Relaxed structures: Fd-3m Fe3O4(110) on F-43m InP(110)

1 cell of Fe3O4(110) on 2 of InP(110), with [1-10] along [001]; the film is strained by −0.1% and −0.1% in the plane and +0.1% along its normal. The learned potential PET-MAD placed the film on the substrate, for up to three pairs of terminations. DFT then relaxed up to 6 Å on each side of the interface, with the rest of the substrate held and the rest of the film rigid, and the same atoms of each slab alone.

The interface (24 Fe, 22 In, 32 O and 22 P atoms), relaxed in r2SCAN+rVV10:
100
Lattice="0 5.886 0 -8.3241 0 0 0 0 48" pbc="T T F"
P -6.245 4.235 7.226
P -2.083 4.235 7.226
In -4.165 5.468 7.887
In -0.003 5.468 7.887
In -6.24 2.93 9.446
In -2.079 2.93 9.446
P -8.322 1.466 9.546
P -4.16 1.466 9.546
P -6.242 4.383 11.58
P -2.08 4.383 11.58
In -8.322 5.865 11.64
In -4.16 5.865 11.64
P -4.162 1.472 13.686
P 0 1.472 13.686
In -6.243 2.943 13.686
In -2.081 2.943 13.686
In -4.162 0 15.767
In 0 0 15.767
P -6.243 4.415 15.767
P -2.081 4.415 15.767
P -4.162 1.472 17.848
P 0 1.472 17.848
In -6.243 2.943 17.848
In -2.081 2.943 17.848
In -4.162 0 19.929
In 0 0 19.929
P -6.243 4.415 19.929
P -2.081 4.415 19.929
P -4.162 1.472 22.01
P 0 1.472 22.01
In -6.243 2.943 22.01
In -2.081 2.943 22.01
In -8.32 0.023 24.111
P -6.254 4.417 24.082
P -2.059 4.411 24.1
In -4.155 5.859 24.071
P -4.17 1.535 26.093
P -8.316 1.439 26.245
In -2.054 2.908 26.17
In -6.276 2.952 26.169
In -4.109 5.78 27.963
In -8.317 5.634 28.187
P -6.163 4.349 28.266
P -2.09 4.298 28.281
O -4.136 0.138 30.198
O -8.018 0.218 30.262
O -8.088 3.232 30.449
Fe -6.171 3.254 30.413
Fe -3.084 4.406 30.441
O -4.258 3.022 30.458
Fe -6.059 0.045 30.62
Fe -0.703 1.704 30.764
Fe -4.145 1.543 31.715
O -6.146 1.635 31.819
Fe -8.29 4.561 31.856
O -6.193 4.559 31.939
O -1.988 4.603 31.91
O -2.098 1.633 31.985
O -8.29 0.063 33.336
O -4.083 0.199 33.277
Fe -1.957 3.146 33.333
Fe -2.063 0.202 33.403
Fe -7.211 1.613 33.357
O -4.018 2.985 33.367
O -8.274 3.156 33.401
Fe -5.073 4.506 33.42
Fe -4.033 1.597 34.783
O -2.014 1.67 34.789
O -1.976 4.597 34.752
O -6.129 1.621 34.909
Fe -8.196 4.589 34.863
O -6.166 4.561 34.923
O -8.204 0.105 36.312
Fe -6.162 0.161 36.312
O -4.12 0.216 36.312
Fe -0.959 1.632 36.312
O -4.12 3.048 36.312
Fe -6.162 3.104 36.312
O -8.204 3.159 36.312
Fe -3.04 4.575 36.312
O -6.122 1.632 37.73
O -6.201 4.575 37.73
Fe -4.081 1.632 37.786
O -2.039 1.632 37.842
Fe -8.243 4.575 37.786
O -1.96 4.575 37.842
O -8.282 0.105 39.26
O -4.041 0.216 39.26
Fe -2 0.161 39.26
Fe -7.202 1.632 39.26
O -4.041 3.048 39.26
Fe -2 3.104 39.26
O -8.282 3.159 39.26
Fe -5.121 4.575 39.26
Fe -4.081 1.632 40.733
O -2.039 1.632 40.678
Fe -8.243 4.575 40.733
O -1.96 4.575 40.678
O -6.122 1.632 40.789
O -6.201 4.575 40.789

The strained slab of Fd-3m Fe3O4(110) alone (24 Fe and 32 O atoms), relaxed in r2SCAN+rVV10:
56
Lattice="0 5.886 0 -8.3241 0 0 0 0 24" pbc="T T F"
O -4.244 2.514 6.726
O -7.915 2.634 6.731
O -7.92 5.457 6.74
O -4.223 5.577 6.735
Fe -6.072 5.412 6.942
Fe -0.538 1.108 7.114
Fe -6.081 2.686 7.05
Fe -3.282 4.035 7.1
Fe -3.972 1.099 8.111
Fe -8.231 4.059 8.13
O -5.996 1.106 8.31
O -1.986 1.111 8.309
O -1.883 4.039 8.33
O -6.167 4.071 8.414
O -3.933 2.488 9.739
O -8.23 2.666 9.739
Fe -7.176 1.105 9.752
Fe -1.921 2.566 9.769
Fe -4.957 4.053 9.821
O -8.235 5.437 9.756
Fe -1.916 5.526 9.753
O -3.929 5.614 9.753
Fe -4.024 1.106 11.243
O -1.956 1.103 11.187
Fe -8.155 4.048 11.231
O -1.886 4.049 11.175
O -6.073 1.108 11.291
O -6.095 4.048 11.327
Fe -0.871 1.106 12.709
O -4.032 2.522 12.709
O -8.116 2.633 12.709
Fe -6.074 2.578 12.709
Fe -2.953 4.049 12.709
O -8.116 5.465 12.709
Fe -6.074 5.521 12.709
O -4.032 5.576 12.709
O -6.035 1.106 14.127
O -6.113 4.049 14.127
Fe -3.993 1.106 14.183
O -1.951 1.106 14.238
Fe -8.155 4.049 14.183
O -1.873 4.049 14.238
Fe -7.114 1.106 15.657
O -3.954 2.522 15.657
O -8.194 2.633 15.657
Fe -1.912 2.578 15.657
Fe -5.034 4.049 15.657
O -8.194 5.465 15.657
Fe -1.912 5.521 15.657
O -3.954 5.576 15.657
Fe -3.993 1.106 17.13
O -1.951 1.106 17.075
Fe -8.155 4.049 17.13
O -1.873 4.049 17.075
O -6.035 1.106 17.186
O -6.113 4.049 17.186

The interface (24 Fe, 22 In, 32 O and 22 P atoms), relaxed in r2SCAN+rVV10:
100
Lattice="0 5.886 0 -8.3241 0 0 0 0 48" pbc="T T F"
P -6.245 4.235 7.232
P -2.083 4.235 7.232
In -4.165 5.468 7.893
In -0.003 5.468 7.893
In -6.24 2.93 9.453
In -2.079 2.93 9.453
P -8.322 1.466 9.553
P -4.16 1.466 9.553
P -6.242 4.383 11.586
P -2.08 4.383 11.586
In -8.322 5.865 11.646
In -4.16 5.865 11.646
P -4.162 1.472 13.693
P 0 1.472 13.693
In -6.243 2.943 13.693
In -2.081 2.943 13.693
In -4.162 0 15.774
In 0 0 15.774
P -6.243 4.415 15.774
P -2.081 4.415 15.774
P -4.162 1.472 17.855
P 0 1.472 17.855
In -6.243 2.943 17.855
In -2.081 2.943 17.855
In -4.162 0 19.936
In 0 0 19.936
P -6.243 4.415 19.936
P -2.081 4.415 19.936
P -4.162 1.472 22.017
P 0 1.472 22.017
In -6.243 2.943 22.017
In -2.081 2.943 22.017
In -0.026 5.832 24.04
In -4.17 0.014 24.105
P -6.241 4.403 24.124
P -2.121 4.388 24.128
P -0.036 1.548 26.01
In -6.21 2.89 26.201
P -4.178 1.386 26.256
In -2.156 2.931 26.261
In -0.281 5.793 27.863
P -6.511 4.34 28.331
P -2.207 4.332 28.387
In -4.344 5.75 28.359
O -5.628 1.43 29.31
O -1.01 1.538 29.255
Fe -7.386 2.029 29.343
Fe -1.675 3.102 30.503
O -3.556 0.188 30.673
Fe -6.818 4.577 30.742
Fe -1.52 0.355 30.766
O -3.595 3.167 30.844
O -7.828 0.185 30.856
Fe -4.665 1.695 30.857
O -7.966 3.14 30.903
Fe -3.643 4.644 32.065
O -1.669 4.687 32.091
Fe -7.916 1.643 32.19
O -1.592 1.719 32.211
O -5.659 4.641 32.226
O -5.836 1.708 32.319
O -3.744 0.163 33.641
Fe -0.606 4.638 33.633
Fe -5.751 0.206 33.682
O -7.812 0.279 33.714
Fe -2.688 1.722 33.693
O -7.823 3.13 33.707
Fe -5.818 3.165 33.684
O -3.758 3.267 33.695
O -5.818 1.69 35.102
O -5.739 4.633 35.102
Fe -7.859 1.69 35.157
O -1.577 1.69 35.213
Fe -3.697 4.633 35.157
O -1.655 4.633 35.213
O -3.658 0.162 36.631
Fe -1.616 0.218 36.631
O -7.899 0.274 36.631
Fe -4.738 1.69 36.631
O -7.899 3.105 36.631
O -3.658 3.217 36.631
Fe -1.616 3.161 36.631
Fe -6.819 4.633 36.631
O -1.577 1.69 38.049
O -1.655 4.633 38.049
Fe -7.859 1.69 38.105
Fe -3.697 4.633 38.105
O -5.818 1.69 38.161
O -5.739 4.633 38.161
Fe -5.778 0.218 39.579
O -3.737 0.162 39.579
O -7.82 0.274 39.579
Fe -2.657 1.69 39.579
O -7.82 3.105 39.579
Fe -5.778 3.161 39.579
O -3.737 3.217 39.579
Fe -0.576 4.633 39.579
O -5.739 4.633 40.997
Fe -3.697 4.633 41.053
O -1.655 4.633 41.108

The strained slab of Fd-3m Fe3O4(110) alone (24 Fe and 32 O atoms), relaxed in r2SCAN+rVV10:
56
Lattice="0 5.886 0 -8.3241 0 0 0 0 25.6" pbc="T T F"
O -6.469 1.489 6.937
O -1.849 1.488 6.985
Fe -8.238 1.488 7.117
Fe -2.235 0.072 8.285
Fe -5.263 1.488 8.26
Fe -2.235 2.905 8.285
O -4.128 0.01 8.416
O -0.206 0.015 8.387
O -4.128 2.967 8.416
O -0.206 2.962 8.387
Fe -7.561 4.431 8.823
Fe -4.191 4.431 9.697
O -2.204 4.431 9.739
O -2.03 1.488 9.849
Fe -0.053 1.488 9.814
O -6.341 1.488 9.891
O -6.128 4.431 9.965
Fe -1.028 4.431 11.223
Fe -6.216 0.048 11.333
Fe -3.126 1.488 11.338
Fe -6.216 2.929 11.334
O -4.202 3.029 11.325
O -4.202 5.833 11.325
O -8.251 0.068 11.356
O -8.251 2.909 11.356
O -6.25 1.488 12.744
O -6.171 4.431 12.744
Fe -8.292 1.488 12.8
Fe -4.13 4.431 12.8
O -2.009 1.488 12.856
O -2.088 4.431 12.856
Fe -2.049 0.017 14.274
O -0.007 0.072 14.274
Fe -5.17 1.488 14.274
O -0.007 2.904 14.274
O -4.09 3.015 14.274
Fe -2.049 2.96 14.274
Fe -7.251 4.431 14.274
O -4.09 5.847 14.274
Fe -8.292 1.488 15.748
O -2.009 1.488 15.692
Fe -4.13 4.431 15.748
O -2.088 4.431 15.692
O -6.25 1.488 15.803
O -6.171 4.431 15.803
Fe -6.211 0.017 17.221
O -8.252 0.072 17.221
Fe -3.089 1.488 17.221
O -8.252 2.904 17.221
Fe -6.211 2.96 17.221
O -4.169 3.015 17.221
Fe -1.008 4.431 17.221
O -4.169 5.847 17.221
O -6.171 4.431 18.639
Fe -4.13 4.431 18.695
O -2.088 4.431 18.751

The strained slab of Fd-3m Fe3O4(110) alone (24 Fe and 32 O atoms), relaxed in r2SCAN+rVV10:
56
Lattice="0 5.886 0 -8.3241 0 0 0 0 24" pbc="T T F"
O -0.139 0.089 6.913
O -8.232 3.034 6.912
O -3.825 0.09 6.954
O -4.545 3.033 6.952
Fe -1.9 0.09 7.101
Fe -6.471 3.033 7.102
Fe -4.185 1.562 8.165
Fe -4.185 4.505 8.165
Fe -7.372 0.09 8.318
Fe -0.998 3.033 8.316
O -6.195 1.535 8.402
O -2.175 1.588 8.402
O -6.195 4.531 8.402
O -2.175 4.478 8.402
O -4.128 0.09 9.727
O -4.242 3.033 9.727
Fe -2.144 0.09 9.789
Fe -6.226 3.033 9.79
O -0.119 0.09 9.902
O -8.252 3.033 9.901
Fe -5.21 0.09 11.251
O -2.054 1.516 11.321
O -6.315 1.607 11.321
Fe -0.022 1.562 11.295
Fe -3.16 3.033 11.25
O -6.315 4.46 11.32
O -2.054 4.549 11.32
Fe -0.022 4.504 11.295
O -0.062 0.09 12.709
O -8.307 3.033 12.709
O -4.145 0.09 12.82
Fe -2.104 0.09 12.765
Fe -6.266 3.033 12.765
O -4.224 3.033 12.82
Fe -7.306 0.09 14.238
O -2.143 1.506 14.238
O -6.226 1.617 14.238
Fe -4.185 1.562 14.238
Fe -1.063 3.033 14.238
O -6.226 4.449 14.238
Fe -4.185 4.505 14.238
O -2.143 4.56 14.238
O -4.145 0.09 15.657
Fe -2.104 0.09 15.712
Fe -6.266 3.033 15.712
O -4.224 3.033 15.657
O -0.062 0.09 15.768
O -8.307 3.033 15.768
Fe -5.225 0.09 17.186
O -2.064 1.506 17.186
O -6.305 1.617 17.186
Fe -0.023 1.562 17.186
Fe -3.144 3.033 17.186
O -6.305 4.449 17.186
Fe -0.023 4.505 17.186
O -2.064 4.56 17.186
